Relaxed structures: LaRhNiSi2

Films of LaRhNiSi2 with (100) faces were cut to different thicknesses. Each has the bulk's composition, and bare surfaces. Indices refer to the conventional cell of the ordered crystal (P4/nmm). The in-plane lattice was held at the bulk's, and all atoms relaxed.

LaRhNiSi2 (P4/nmm), relaxed in PBEsol (GPAW):
{"group": "P4/nmm", "origin": 2, "cell": {"a": 4.096, "c": 9.768}, "sites": [["La", "2c", 0.25, 0.25, 0.7381], ["Ni", "2c", 0.25, 0.25, 0.38], ["Rh", "2a", 0.25, 0.75, 0], ["Si", "2b", 0.25, 0.75, 0.5], ["Si", "2c", 0.25, 0.25, 0.132]]}

The (100) surface of LaRhNiSi2 (P4/nmm), 6.1 Å film, relaxed in r2SCAN (VASP):
15
Lattice="4.1129 0 0 0 9.8648 0 0 0 17.0865" pbc="T T F"
La 0 7.332 6.404
Si 0 1.2 6.472
Si 2.056 4.932 6.549
Rh 2.056 0.06 6.636
Ni 0 3.773 6.627
La 2.056 2.502 8.543
Si 0 5.026 8.543
Ni 2.056 6.201 8.543
Si 2.056 8.509 8.543
Rh 0 9.752 8.543
Rh 2.056 0.06 10.451
Ni 0 3.773 10.46
Si 2.056 4.932 10.538
Si 0 1.2 10.614
La 0 7.332 10.683

The (100) surface of LaRhNiSi2 (P4/nmm), 6.1 Å film, relaxed in PBEsol (GPAW):
15
Lattice="4.0961 0 0 0 9.7678 0 0 0 17.0865" pbc="T T F"
La 0 7.27 6.435
Si 0 1.242 6.5
Si 2.048 4.877 6.531
Rh 2.048 0.059 6.639
Ni 0 3.716 6.605
La 2.048 2.481 8.543
Si 0 4.95 8.543
Ni 2.048 6.103 8.543
Si 2.048 8.401 8.543
Rh 0 9.667 8.543
Rh 2.048 0.059 10.447
Ni 0 3.716 10.481
Si 0 1.242 10.587
Si 2.048 4.877 10.555
La 0 7.27 10.651

The (100) surface of LaRhNiSi2 (P4/nmm), 8.2 Å film, relaxed in r2SCAN (VASP):
20
Lattice="4.1129 0 0 0 9.8648 0 0 0 19.1298" pbc="T T F"
La 0 7.346 6.437
Si 0 1.191 6.454
Ni 0 3.746 6.55
Si 2.056 4.987 6.54
Rh 2.056 0.051 6.638
La 2.056 2.559 8.441
Si 0 4.97 8.498
Ni 2.056 6.149 8.591
Si 2.056 8.541 8.569
Rh 0 9.808 8.57
Ni 0 3.716 10.539
Rh 2.056 0.057 10.56
Si 0 1.324 10.561
Si 2.056 4.895 10.631
La 0 7.306 10.689
Rh 0 9.814 12.492
Si 0 4.877 12.589
Ni 2.056 6.119 12.58
La 2.056 2.519 12.693
Si 2.056 8.674 12.676

The (100) surface of LaRhNiSi2 (P4/nmm), 8.2 Å film, relaxed in PBEsol (GPAW):
20
Lattice="4.0961 0 0 0 9.7678 0 0 0 19.1298" pbc="T T F"
Si 0 1.221 6.475
Si 2.048 4.933 6.534
La 0 7.291 6.47
Rh 2.048 0.045 6.65
Ni 0 3.697 6.553
La 2.048 2.533 8.451
Si 0 4.922 8.509
Ni 2.048 6.083 8.589
Si 2.048 8.432 8.58
Rh 0 9.716 8.573
Si 0 1.336 10.55
Ni 0 3.685 10.541
Rh 2.048 0.052 10.557
Si 2.048 4.846 10.62
La 0 7.235 10.679
Rh 0 9.723 12.48
Si 0 4.834 12.595
Ni 2.048 6.071 12.577
La 2.048 2.477 12.66
Si 2.048 8.547 12.655
